Relaxed surfaces of ScTi2SbTaGaO12 (Cm)

Miller indices refer to the conventional cell with roughly a = 6.6 Å, b = 6.5 Å, c = 9.2 Å, beta = 90.0°. A slab's termination, or an adsorbate's site, needn't be the most stable one. Unless it was free, the lattice is the bulk crystal's, which may come from another functional.

A (010) slab (4 Ga, 48 O, 4 Sb, 4 Sc, 4 Ta and 8 Ti atoms), relaxed in r2SCAN:
72
Lattice="6.6028 0 0 0.0025 9.1485 0 0 0 27.3828" pbc="T T F"
O 0.003 1.667 7.293
O 0.013 4.551 7.393
O 0.008 7.465 7.378
Ti 0.01 3.026 8.374
Sc 0.013 9.14 8.368
O 2.075 3.021 8.609
O 4.545 3.03 8.61
Sb 0.009 6.046 8.626
O 2.112 9.144 8.636
O 4.515 9.142 8.628
O 2.093 6.1 8.662
O 4.529 6.095 8.662
Ta 3.316 1.545 8.969
Ga 3.309 4.572 8.967
Ti 3.313 7.593 8.958
O 0.005 1.576 9.936
O 0.011 4.594 9.969
O 0.009 7.549 10.04
O 3.317 1.582 10.796
O 3.311 4.565 10.847
O 3.314 7.573 10.762
Ta 0.002 1.58 11.796
Ga 0.009 4.608 11.87
Ti 0.014 7.626 11.879
O 1.246 0.01 12.026
O 5.374 0.009 12.03
O 1.336 3.031 11.991
O 5.287 3.035 11.993
O 1.32 6.114 12.025
O 5.306 6.113 12.025
Sb 3.314 6.061 12.134
Sc 3.308 0.014 12.275
Ti 3.305 3.066 12.251
O 3.311 1.673 13.429
O 3.311 4.546 13.424
O 3.313 7.517 13.415
O 0.01 1.673 13.954
O 0.01 4.546 13.958
O 0.011 7.517 13.968
Sc 0.007 0.014 15.108
Ti 0.004 3.066 15.131
Sb 0.013 6.061 15.249
O 2.072 0.009 15.353
O 4.547 0.01 15.357
O 1.986 3.035 15.39
O 4.637 3.031 15.392
O 2.005 6.113 15.358
O 4.621 6.114 15.358
Ga 3.311 4.608 15.513
Ti 3.315 7.626 15.504
Ta 3.304 1.58 15.587
O 0.01 4.565 16.535
O 0.016 1.582 16.586
O 0.013 7.573 16.621
O 3.31 7.549 17.343
O 3.306 1.576 17.447
O 3.313 4.594 17.414
Ta 0.014 1.545 18.414
Ga 0.008 4.572 18.416
Ti 0.012 7.593 18.425
O 1.228 6.095 18.721
O 5.394 6.1 18.721
O 5.413 9.144 18.747
O 1.244 3.03 18.773
O 5.377 3.021 18.773
Sb 3.311 6.046 18.756
O 1.213 9.142 18.755
Ti 3.311 3.026 19.009
Sc 3.314 9.14 19.014
O 3.314 4.551 19.99
O 3.31 7.465 20.005
O 3.305 1.667 20.089

A (110) slab (3 Ga, 36 O, 3 Sb, 3 Sc, 3 Ta and 6 Ti atoms), relaxed in r2SCAN with the first 18 atoms held:
54
Lattice="4.6537 0 0 0.0017 9.1485 0 0 0 28.4013" pbc="T T F"
O 0.98 1.634 12.121
O 0.97 4.553 12.134
O 0.992 7.535 12.104
Sb 0.047 6.063 13.028
Sc 0.073 0.005 13.055
Ti 0.118 3.052 13.098
O 3.799 1.634 13.968
O 3.813 4.553 13.956
O 3.783 7.535 13.979
O 1.479 3.04 14.45
O 1.482 6.101 14.454
O 1.539 9.138 14.51
Ti 2.368 7.596 15.333
Ta 2.459 1.569 15.425
Ga 2.416 4.591 15.381
O 3.287 9.147 16.246
O 3.338 3.051 16.298
O 3.317 6.103 16.276
O 0.775 1.656 7.401
O 0.664 4.531 7.444
O 0.598 7.437 7.351
Sc 0.132 9.147 8.288
Ti 0.23 2.996 8.395
Sb 0.045 6.032 8.501
O 3.648 1.588 9.203
O 3.604 4.578 9.244
O 3.609 7.535 9.278
O 1.415 3.046 9.818
O 1.442 9.13 9.839
O 1.401 6.098 9.881
Ta 2.449 1.572 10.708
Ga 2.399 4.603 10.748
Ti 2.351 7.639 10.692
O 3.241 0 11.58
O 3.315 3.036 11.621
O 3.295 6.115 11.628
O 1.003 1.631 16.786
O 1 4.559 16.797
O 1.023 7.542 16.794
Sc 0.148 0.011 17.727
Ti 0.173 3.088 17.715
Sb 0.058 6.07 17.696
O 3.75 1.627 18.616
O 3.762 4.559 18.566
O 3.741 7.558 18.625
O 1.327 3.008 19.136
O 1.34 6.08 19.183
O 1.353 0.086 19.35
Ga 2.44 4.622 19.947
Ta 2.562 1.533 20.034
Ti 2.568 7.61 20.062
O 3.212 0.011 20.973
O 2.884 3.102 21.003
O 2.964 6.165 20.958

A (100) slab (4 Ga, 48 O, 4 Sb, 4 Sc, 4 Ta and 8 Ti atoms), relaxed in r2SCAN with the first 30 atoms held:
72
Lattice="6.5597 0 0 0 9.1485 0 0 0 27.4253" pbc="T T F"
Sb 0 6.063 12.035
Ti 3.28 7.596 12.004
Sc 0 0.005 12.073
O 1.302 1.634 12.058
Ta 3.28 1.568 12.134
O 5.258 1.634 12.058
Ti 0 3.052 12.134
O 1.284 4.553 12.059
Ga 3.28 4.591 12.072
O 5.275 4.553 12.059
O 1.322 7.535 12.053
O 5.238 7.535 12.053
O 3.28 6.103 13.341
O 3.28 9.147 13.299
O 3.28 3.05 13.373
O 0 3.041 14.053
O 0 6.102 14.057
O 0 9.139 14.137
Sb 3.28 6.064 15.336
Ti 0 7.597 15.305
Sc 3.28 0.006 15.374
Ta 0 1.569 15.436
O 1.978 1.635 15.359
O 4.581 1.635 15.359
Ti 3.28 3.053 15.436
Ga 0 4.591 15.373
O 1.995 4.554 15.36
O 4.564 4.554 15.36
O 1.958 7.536 15.355
O 4.601 7.536 15.355
O 0 9.141 7.502
O 0 3.073 7.576
O 0 6.101 7.573
Ti 0 7.544 8.523
Ta 0 1.545 8.627
O 2.04 1.65 8.626
O 4.519 1.65 8.626
O 2.053 4.553 8.617
O 4.507 4.553 8.617
O 2.036 7.519 8.582
O 4.524 7.519 8.582
Ga 0 4.564 8.742
Sc 3.28 0.02 8.818
Sb 3.28 6.052 8.857
Ti 3.28 3.017 8.951
O 0 0.056 10.033
O 0 3.022 10.15
O 0 6.073 10.072
O 3.28 3.069 10.759
O 3.28 6.083 10.786
O 3.28 9.132 10.805
O 0 6.086 16.629
O 0 0.013 16.656
O 0 3.083 16.719
O 3.28 3.03 17.313
O 3.28 6.076 17.346
O 3.28 0.095 17.431
Ti 0 3.024 18.544
Sb 0 6.057 18.537
Sc 0 0.012 18.633
Ga 3.28 4.566 18.7
O 1.241 1.652 18.846
O 5.318 1.652 18.846
O 1.226 4.558 18.83
O 5.334 4.558 18.83
Ta 3.28 1.5 18.876
O 1.247 7.517 18.854
Ti 3.28 7.509 18.895
O 5.313 7.517 18.854
O 3.28 3.076 19.866
O 3.28 6.093 19.873
O 3.28 9.11 19.973
